Computed properties of Ta3Ag2Au (C2/m)

Ta3Ag2Au was built from TaPt (P4/mmm; itself a constructed crystal) by replacing Pt by Au, then replacing 66.7% of the Au by Ag in an ordered pattern.

How was it computed?
PBEsol: plane-wave DFT, gave the structure
HSE06: hybrid DFT, relaxed for itself
PET-OMat-S: machine-learned potential, relaxed for itself
r2SCAN: meta-GGA DFT, relaxed for itself

Computing times, on virtual CPUs of a shared Intel Xeon server
Method | k-points | One run
PBEsol | 9×9×7 | 2.8 min on 1 CPU
r2SCAN | 9×9×7 | 86 s on 1 CPU
HSE06 | 7×7×6 | 86 s on 4 CPUs
PET-OMat-S | n/a | under 1 s on 1 CPU
One run is the wall time to compute the 6-atom cell from scratch, at fixed geometry with those k-points, plus any analysis of its bands, orbitals and charges, which differs between methods.

HSE06 tends to make a metal's bands too wide and its moments too large, so a GGA is often nearer to measurement. The density of states is a broadened average over interpolated bands, and can be 20% or more from the value at the Fermi level itself.

What does the calculation predict?
Property | PBEsol | HSE06 | PET-OMat-S | r2SCAN
Formation energy (eV/atom) | 0.183 | 0.278 | 0.217 | 0.247
Volume per atom (Å³) | 16.89 | 17.33 | 17.58 | 17.27
Bulk modulus (GPa) | 192 | 182 | 167 | 185
Density of states within 0.4 eV of E_F (states/eV per atom) | 0.84 | 0.62 | n/a | 0.78
Shear modulus (GPa) | 66 | 63 | 55 | 65
Debye temperature from elasticity (K) | 267 | 263 | 247 | 267

It has no band gap in PBEsol, and the states at the Fermi level are mainly Ta d. It has none in HSE06 either. The force field EAM has no result, as it relaxes the crystal to another structure.

What is known of its stability?
At 0 K, PBEsol finds no imaginary vibration at the zone centre. In PBEsol it is unstable against its elements.

Where are the atoms?
{"space_group": "C2/m (No. 12)", "abc_angstrom": [9.353, 3.994, 5.821], "angles": [90, 111.2, 90], "sites": [["Ta", "2a", 0, 0, 0], ["Ta", "4i", 0.3337, 0, 0.665], ["Ag", "4i", 0.3325, 0, 0.1657], ["Au", "2c", 0, 0, 0.5]]}